Relaxed structures from a DFT study of Cl at the Σ19 (116)[1-10] symmetric tilt grain boundary in bcc Mo

They can include metastable forms and reference structures, such as a clean host or a free molecule. Learned potentials proposed many of the starting structures, and made any amorphous part.

A slab (ClMo108), relaxed in r2SCAN with the first 14 atoms held:
109
Lattice="4.4559 6.867 0 -4.4559 6.867 0 0 0 39.98" pbc="T T F"
Mo -1.113 6.954 18.646
Mo 3.343 6.954 18.646
Mo 1.115 4.88 19.193
Mo 1.115 11.747 19.193
Mo -1.113 2.616 19.312
Mo -1.113 9.483 19.312
Mo 1.115 2.745 20.704
Mo -1.113 4.949 20.741
Mo 1.115 9.612 20.704
Mo -1.113 11.816 20.741
Mo -3.341 7.062 21.288
Mo 1.115 7.062 21.288
Mo -1.113 2.389 22.086
Mo -1.113 9.256 22.086
Mo -1.113 4.165 6.501
Mo -1.113 11.032 6.501
Mo 1.115 1.92 7
Mo 1.115 8.787 7
Mo -1.113 6.51 7.424
Mo 3.343 6.51 7.424
Mo 1.115 4.421 7.796
Mo 1.115 11.288 7.796
Mo -1.113 2.303 8.276
Mo -1.113 9.169 8.276
Mo -3.341 6.99 8.816
Mo 1.115 6.99 8.816
Mo -1.113 4.831 9.398
Mo -1.113 11.697 9.398
Mo 1.115 2.663 9.898
Mo 1.115 9.53 9.898
Mo -1.113 7.351 10.407
Mo 3.343 7.351 10.407
Mo -3.341 5.179 10.885
Mo 1.115 5.179 10.885
Mo -1.113 3.001 11.396
Mo -1.113 9.868 11.396
Mo -3.341 7.7 11.908
Mo 1.115 7.7 11.908
Mo -1.113 5.539 12.441
Mo 3.343 5.54 12.44
Mo 1.115 3.379 12.954
Mo 1.115 10.246 12.954
Mo -1.113 8.068 13.437
Mo 3.343 8.068 13.437
Mo -3.341 5.91 13.975
Mo 1.115 5.91 13.975
Mo -1.113 3.737 14.47
Mo -1.113 10.604 14.47
Mo -3.341 8.425 14.96
Mo 1.115 8.425 14.96
Mo -1.113 6.26 15.511
Mo 3.343 6.26 15.511
Mo 1.115 4.107 16.024
Mo 1.115 10.974 16.024
Mo -1.113 1.895 16.449
Mo -1.113 8.763 16.449
Mo -3.341 6.625 17.087
Mo 1.115 6.624 17.088
Mo -1.113 4.498 17.547
Mo -1.113 11.365 17.547
Mo 1.115 2.256 17.934
Mo 1.115 9.123 17.934
Mo 1.114 4.637 22.434
Mo 1.114 11.503 22.435
Mo -1.114 6.749 22.874
Mo 3.343 6.749 22.867
Mo 1.114 2.025 23.548
Mo 1.114 8.889 23.543
Mo -1.115 4.24 23.956
Mo -1.113 11.106 23.964
Mo -3.342 6.39 24.465
Mo 1.115 6.389 24.466
Mo 3.342 8.549 25.032
Mo -1.114 8.551 25.026
Mo 1.117 3.866 25.514
Mo 1.113 10.733 25.52
Mo -1.113 6.04 25.998
Mo 3.343 6.04 25.993
Mo 1.116 8.199 26.54
Mo -3.339 8.194 26.552
Mo -1.111 3.508 27.016
Mo -1.114 10.375 27.045
Mo -3.344 5.666 27.555
Mo 1.119 5.673 27.558
Mo -1.114 7.836 28.052
Mo 3.349 7.833 28.074
Mo 1.121 3.139 28.585
Mo 1.115 10.001 28.595
Mo -1.1 5.307 29.08
Mo 3.34 5.313 29.078
Mo -3.356 7.484 29.602
Mo 1.128 7.487 29.57
Mo -1.117 2.801 30.058
Mo -1.109 9.662 30.129
Mo 1.116 4.942 30.645
Mo 1.108 11.82 30.622
Mo -1.1 7.108 31.071
Mo 3.338 7.136 31.171
Mo 1.111 2.398 31.672
Mo 1.121 9.273 31.694
Mo -1.099 11.496 32.133
Mo -1.09 4.551 32.157
Mo 0.996 6.767 32.538
Mo -3.247 6.693 32.632
Mo -1.057 2.076 32.967
Mo -1.129 8.884 33.133
Mo 1.06 11.176 33.505
Mo -1.118 6.455 33.916
Cl -1.129 10.833 34.709

A slab (ClMo108), relaxed in r2SCAN with the first 14 atoms held:
109
Lattice="4.4559 6.867 0 -4.4559 6.867 0 0 0 39.98" pbc="T T F"
Mo -1.113 6.954 18.646
Mo 3.343 6.954 18.646
Mo 1.115 4.88 19.193
Mo 1.115 11.747 19.193
Mo -1.113 2.616 19.312
Mo -1.113 9.483 19.312
Mo 1.115 2.745 20.704
Mo -1.113 4.949 20.741
Mo 1.115 9.612 20.704
Mo -1.113 11.816 20.741
Mo -3.341 7.062 21.288
Mo 1.115 7.062 21.288
Mo -1.113 2.389 22.086
Mo -1.113 9.256 22.086
Mo -1.113 4.17 6.503
Mo -1.113 11.037 6.503
Mo 1.115 1.926 7.001
Mo 1.115 8.793 7.001
Mo -1.113 6.516 7.426
Mo 3.343 6.515 7.426
Mo 1.115 4.426 7.797
Mo 1.115 11.293 7.797
Mo -1.112 2.308 8.277
Mo -1.112 9.174 8.277
Mo -3.34 6.995 8.817
Mo 1.115 6.995 8.817
Mo -1.113 4.836 9.399
Mo -1.113 11.703 9.399
Mo 1.115 2.668 9.899
Mo 1.115 9.535 9.899
Mo -1.113 7.356 10.408
Mo 3.343 7.356 10.408
Mo -3.341 5.184 10.886
Mo 1.115 5.184 10.886
Mo -1.113 3.005 11.397
Mo -1.113 9.872 11.397
Mo -3.341 7.704 11.909
Mo 1.115 7.704 11.909
Mo -1.113 5.543 12.441
Mo 3.343 5.543 12.441
Mo 1.115 3.382 12.955
Mo 1.115 10.249 12.955
Mo -1.113 8.071 13.437
Mo 3.343 8.071 13.437
Mo -3.341 5.913 13.976
Mo 1.115 5.913 13.976
Mo -1.113 3.74 14.471
Mo -1.113 10.607 14.471
Mo -3.341 8.428 14.96
Mo 1.115 8.428 14.96
Mo -1.113 6.262 15.511
Mo 3.343 6.262 15.511
Mo 1.115 4.109 16.024
Mo 1.115 10.976 16.024
Mo -1.113 1.898 16.449
Mo -1.113 8.765 16.449
Mo -3.341 6.625 17.088
Mo 1.115 6.626 17.088
Mo -1.113 4.5 17.548
Mo -1.113 11.367 17.548
Mo 1.115 2.257 17.934
Mo 1.115 9.124 17.934
Mo 1.115 4.637 22.433
Mo 1.115 11.504 22.432
Mo -1.113 6.749 22.875
Mo 3.343 6.749 22.875
Mo 1.115 2.022 23.543
Mo 1.115 8.889 23.543
Mo -1.113 4.238 23.961
Mo -1.113 11.105 23.961
Mo -3.341 6.388 24.46
Mo 1.115 6.387 24.46
Mo -1.113 8.547 25.034
Mo 3.343 8.547 25.034
Mo 1.115 3.866 25.512
Mo 1.115 10.733 25.511
Mo -1.112 6.037 26.005
Mo 3.342 6.037 26.005
Mo -3.341 8.195 26.542
Mo 1.115 8.197 26.543
Mo -1.111 3.506 27.029
Mo -1.115 10.373 27.029
Mo -3.341 5.663 27.539
Mo 1.115 5.671 27.546
Mo -1.114 7.824 28.076
Mo 3.343 7.824 28.076
Mo 1.115 3.131 28.579
Mo 1.115 9.995 28.583
Mo -1.107 5.31 29.098
Mo 3.336 5.31 29.098
Mo -3.341 7.477 29.568
Mo 1.115 7.482 29.58
Mo -1.114 2.79 30.084
Mo -1.113 9.657 30.084
Mo 1.115 4.957 30.607
Mo 1.115 11.83 30.582
Mo -1.092 7.11 31.173
Mo 3.321 7.11 31.173
Mo 1.115 2.368 31.663
Mo 1.114 9.306 31.696
Mo -1.091 4.537 32.177
Mo -1.136 11.404 32.178
Mo -3.341 6.606 32.553
Mo 1.114 6.736 32.605
Mo -1.044 2.108 32.981
Mo -1.182 8.975 32.981
Mo 1.114 4.295 33.538
Mo 1.115 11.132 33.47
Cl 1.113 6.196 35.055

A slab (ClMo107), relaxed in r2SCAN with the first 14 atoms held:
108
Lattice="4.4559 6.867 0 -4.4559 6.867 0 0 0 39.98" pbc="T T F"
Mo -1.113 6.954 18.646
Mo 3.343 6.954 18.646
Mo 1.115 4.88 19.193
Mo 1.115 11.747 19.193
Mo -1.113 2.616 19.312
Mo -1.113 9.483 19.312
Mo 1.115 2.745 20.704
Mo -1.113 4.949 20.741
Mo 1.115 9.612 20.704
Mo -1.113 11.816 20.741
Mo -3.341 7.062 21.288
Mo 1.115 7.062 21.288
Mo -1.113 2.389 22.086
Mo -1.113 9.256 22.086
Mo -1.113 4.17 6.501
Mo -1.113 11.037 6.501
Mo 1.115 1.926 7
Mo 1.115 8.792 7
Mo -1.113 6.516 7.424
Mo 3.343 6.516 7.424
Mo 1.115 4.426 7.796
Mo 1.115 11.293 7.796
Mo -1.113 2.307 8.276
Mo -1.113 9.174 8.276
Mo -3.341 6.995 8.816
Mo 1.115 6.995 8.816
Mo -1.113 4.835 9.397
Mo -1.113 11.702 9.397
Mo 1.115 2.668 9.898
Mo 1.115 9.535 9.897
Mo -1.113 7.355 10.407
Mo 3.343 7.356 10.407
Mo -3.341 5.184 10.885
Mo 1.115 5.184 10.885
Mo -1.113 3.005 11.396
Mo -1.113 9.872 11.396
Mo -3.341 7.704 11.908
Mo 1.115 7.704 11.908
Mo -1.113 5.543 12.44
Mo 3.343 5.543 12.44
Mo 1.115 3.382 12.954
Mo 1.115 10.249 12.954
Mo -1.113 8.071 13.437
Mo 3.343 8.071 13.437
Mo -3.341 5.913 13.975
Mo 1.115 5.913 13.975
Mo -1.113 3.74 14.47
Mo -1.113 10.607 14.47
Mo -3.341 8.428 14.959
Mo 1.115 8.428 14.959
Mo -1.113 6.263 15.511
Mo 3.343 6.263 15.511
Mo 1.115 4.109 16.024
Mo 1.115 10.976 16.023
Mo -1.113 1.898 16.449
Mo -1.113 8.765 16.449
Mo -3.341 6.626 17.087
Mo 1.115 6.626 17.088
Mo -1.113 4.5 17.547
Mo -1.113 11.366 17.547
Mo 1.115 2.257 17.934
Mo 1.115 9.124 17.934
Mo 1.115 4.635 22.434
Mo 1.115 11.503 22.435
Mo -1.113 6.748 22.87
Mo 3.342 6.748 22.871
Mo 1.115 2.022 23.546
Mo 1.115 8.888 23.539
Mo -1.113 4.238 23.959
Mo -1.113 11.104 23.959
Mo -3.342 6.386 24.463
Mo 1.115 6.385 24.462
Mo -1.114 8.546 25.032
Mo 3.344 8.546 25.032
Mo 1.114 3.865 25.513
Mo 1.114 10.731 25.517
Mo -1.113 6.038 25.997
Mo 3.342 6.038 26.002
Mo -3.342 8.195 26.548
Mo 1.112 8.196 26.53
Mo -1.115 3.504 27.025
Mo -1.114 10.373 27.026
Mo -3.343 5.663 27.547
Mo 1.115 5.668 27.556
Mo -1.117 7.825 28.075
Mo 3.343 7.824 28.072
Mo 1.113 3.131 28.582
Mo 1.109 9.993 28.588
Mo -1.108 5.312 29.07
Mo 3.337 5.304 29.096
Mo -3.337 7.488 29.58
Mo 1.11 7.493 29.552
Mo -1.117 2.797 30.069
Mo -1.115 9.66 30.081
Mo 1.114 4.962 30.64
Mo 1.106 11.832 30.606
Mo -1.104 7.124 31.176
Mo 3.339 7.137 31.154
Mo 1.124 2.412 31.676
Mo 1.108 9.254 31.694
Mo -1.151 4.494 32.128
Mo -1.101 11.386 32.236
Mo -3.314 6.648 32.541
Mo 1.185 6.635 32.517
Mo -1.037 2.129 32.97
Mo -1.175 8.953 32.979
Mo 1.153 11.137 33.469
Cl 2.142 5.421 34.38

A slab (ClMo108), relaxed in r2SCAN with the first 14 atoms held:
109
Lattice="4.4559 6.867 0 -4.4559 6.867 0 0 0 39.98" pbc="T T F"
Mo -1.113 6.954 18.646
Mo 3.343 6.954 18.646
Mo 1.115 4.88 19.193
Mo 1.115 11.747 19.193
Mo -1.113 2.616 19.312
Mo -1.113 9.483 19.312
Mo 1.115 2.745 20.704
Mo -1.113 4.949 20.741
Mo 1.115 9.612 20.704
Mo -1.113 11.816 20.741
Mo -3.341 7.062 21.288
Mo 1.115 7.062 21.288
Mo -1.113 2.389 22.086
Mo -1.113 9.256 22.086
Cl -0.092 7.498 5.162
Mo -1.141 4.129 6.508
Mo -1.112 11.05 6.51
Mo 1.058 8.751 6.944
Mo 1.119 1.937 6.998
Mo -1.098 6.569 7.341
Mo 3.339 6.513 7.423
Mo 1.099 4.425 7.805
Mo 1.122 11.308 7.805
Mo -1.109 2.307 8.274
Mo -1.126 9.209 8.308
Mo -3.326 7.009 8.806
Mo 1.113 7.005 8.818
Mo -1.114 4.841 9.401
Mo -1.11 11.723 9.397
Mo 1.11 2.685 9.909
Mo 1.12 9.543 9.889
Mo -1.115 7.355 10.391
Mo 3.345 7.362 10.41
Mo -3.336 5.192 10.882
Mo 1.113 5.188 10.889
Mo -1.113 3.012 11.391
Mo -1.112 9.88 11.399
Mo -3.34 7.709 11.906
Mo 1.114 7.71 11.906
Mo -1.113 5.551 12.443
Mo 3.343 5.55 12.438
Mo 1.116 3.392 12.954
Mo 1.117 10.256 12.951
Mo -1.113 8.079 13.433
Mo 3.343 8.078 13.44
Mo -3.34 5.919 13.975
Mo 1.115 5.921 13.975
Mo -1.113 3.745 14.467
Mo -1.112 10.614 14.472
Mo -3.34 8.433 14.96
Mo 1.115 8.433 14.96
Mo -1.113 6.267 15.512
Mo 3.343 6.267 15.509
Mo 1.114 4.113 16.023
Mo 1.115 10.98 16.023
Mo -1.113 1.901 16.449
Mo -1.113 8.769 16.447
Mo -3.34 6.628 17.088
Mo 1.115 6.628 17.088
Mo -1.113 4.502 17.547
Mo -1.113 11.369 17.548
Mo 1.115 2.26 17.933
Mo 1.115 9.127 17.933
Mo 1.115 4.636 22.433
Mo 1.115 11.503 22.432
Mo -1.113 6.748 22.876
Mo 3.343 6.748 22.876
Mo 1.115 2.021 23.544
Mo 1.115 8.887 23.544
Mo -1.113 4.236 23.961
Mo -1.113 11.103 23.961
Mo -3.341 6.385 24.46
Mo 1.115 6.386 24.46
Mo -1.113 8.544 25.034
Mo 3.343 8.544 25.034
Mo 1.115 3.863 25.513
Mo 1.115 10.73 25.513
Mo -1.113 6.034 26.005
Mo 3.343 6.034 26.005
Mo -3.341 8.192 26.546
Mo 1.115 8.192 26.546
Mo -1.113 3.504 27.029
Mo -1.113 10.371 27.029
Mo -3.341 5.666 27.54
Mo 1.115 5.666 27.54
Mo -1.113 7.825 28.077
Mo 3.342 7.825 28.077
Mo 1.115 3.127 28.586
Mo 1.114 9.994 28.586
Mo -1.113 5.305 29.097
Mo 3.342 5.305 29.097
Mo -3.341 7.476 29.576
Mo 1.115 7.476 29.576
Mo -1.114 2.788 30.085
Mo -1.113 9.655 30.085
Mo 1.114 4.956 30.585
Mo 1.114 11.823 30.585
Mo -1.114 7.115 31.167
Mo 3.342 7.115 31.167
Mo 1.114 2.427 31.707
Mo 1.114 9.294 31.707
Mo -1.114 4.547 32.186
Mo -1.114 11.414 32.186
Mo -3.341 6.636 32.558
Mo 1.114 6.636 32.558
Mo -1.114 2.052 32.984
Mo -1.114 8.919 32.984
Mo 1.114 4.29 33.482
Mo 1.114 11.157 33.482

A slab (ClMo108), relaxed in r2SCAN with the first 14 atoms held:
109
Lattice="4.4559 6.867 0 -4.4559 6.867 0 0 0 39.98" pbc="T T F"
Mo -1.113 6.954 18.646
Mo 3.343 6.954 18.646
Mo 1.115 4.88 19.193
Mo 1.115 11.747 19.193
Mo -1.113 2.616 19.312
Mo -1.113 9.483 19.312
Mo 1.115 2.745 20.704
Mo -1.113 4.949 20.741
Mo 1.115 9.612 20.704
Mo -1.113 11.816 20.741
Mo -3.341 7.062 21.288
Mo 1.115 7.062 21.288
Mo -1.113 2.389 22.086
Mo -1.113 9.256 22.086
Cl 0.022 9.53 4.584
Mo -1.071 10.765 6.444
Mo -1.104 3.963 6.505
Mo 1.073 9.059 6.83
Mo 1.121 2.14 6.931
Mo 3.343 6.498 7.433
Mo -1.118 6.521 7.455
Mo 1.104 4.428 7.82
Mo 1.118 11.297 7.867
Mo -1.109 2.28 8.291
Mo -1.111 9.146 8.319
Mo -3.346 6.989 8.816
Mo 1.121 6.999 8.79
Mo -1.108 4.851 9.375
Mo -1.124 11.715 9.357
Mo 1.111 2.659 9.896
Mo 1.122 9.517 9.891
Mo -1.112 7.349 10.419
Mo 3.343 7.347 10.409
Mo -3.342 5.185 10.901
Mo 1.115 5.184 10.899
Mo -1.113 3 11.4
Mo -1.112 9.87 11.403
Mo -3.341 7.702 11.909
Mo 1.117 7.701 11.906
Mo -1.112 5.548 12.431
Mo 3.343 5.548 12.427
Mo 1.115 3.384 12.953
Mo 1.116 10.249 12.952
Mo -1.113 8.076 13.44
Mo 3.344 8.073 13.439
Mo -3.341 5.917 13.979
Mo 1.115 5.919 13.977
Mo -1.113 3.741 14.473
Mo -1.113 10.609 14.474
Mo -3.34 8.43 14.958
Mo 1.115 8.431 14.958
Mo -1.113 6.264 15.509
Mo 3.343 6.264 15.509
Mo 1.115 4.11 16.024
Mo 1.115 10.976 16.025
Mo -1.112 1.9 16.448
Mo -1.113 8.767 16.448
Mo -3.341 6.628 17.092
Mo 1.116 6.628 17.09
Mo -1.113 4.502 17.548
Mo -1.112 11.368 17.548
Mo 1.115 2.261 17.931
Mo 1.116 9.127 17.932
Mo 1.115 4.637 22.432
Mo 1.115 11.504 22.431
Mo -1.113 6.749 22.875
Mo 3.343 6.749 22.875
Mo 1.115 2.021 23.544
Mo 1.115 8.888 23.544
Mo -1.113 4.237 23.96
Mo -1.113 11.104 23.96
Mo -3.341 6.387 24.46
Mo 1.115 6.387 24.46
Mo -1.113 8.546 25.034
Mo 3.343 8.546 25.034
Mo 1.115 3.864 25.512
Mo 1.115 10.731 25.512
Mo -1.113 6.036 26.004
Mo 3.343 6.035 26.004
Mo -3.341 8.193 26.545
Mo 1.115 8.193 26.545
Mo -1.113 3.506 27.028
Mo -1.113 10.373 27.028
Mo -3.341 5.667 27.539
Mo 1.115 5.667 27.539
Mo -1.113 7.827 28.076
Mo 3.343 7.827 28.076
Mo 1.115 3.128 28.585
Mo 1.115 9.995 28.585
Mo -1.113 5.307 29.096
Mo 3.343 5.307 29.096
Mo -3.341 7.478 29.574
Mo 1.115 7.478 29.575
Mo -1.113 2.79 30.084
Mo -1.113 9.657 30.084
Mo 1.115 4.958 30.584
Mo 1.115 11.825 30.584
Mo -1.113 7.117 31.166
Mo 3.343 7.117 31.166
Mo 1.115 2.429 31.706
Mo 1.115 9.296 31.706
Mo -1.113 4.549 32.185
Mo -1.113 11.416 32.185
Mo -3.341 6.638 32.557
Mo 1.115 6.637 32.557
Mo -1.113 2.055 32.983
Mo -1.113 8.921 32.983
Mo 1.115 4.291 33.48
Mo 1.115 11.158 33.48
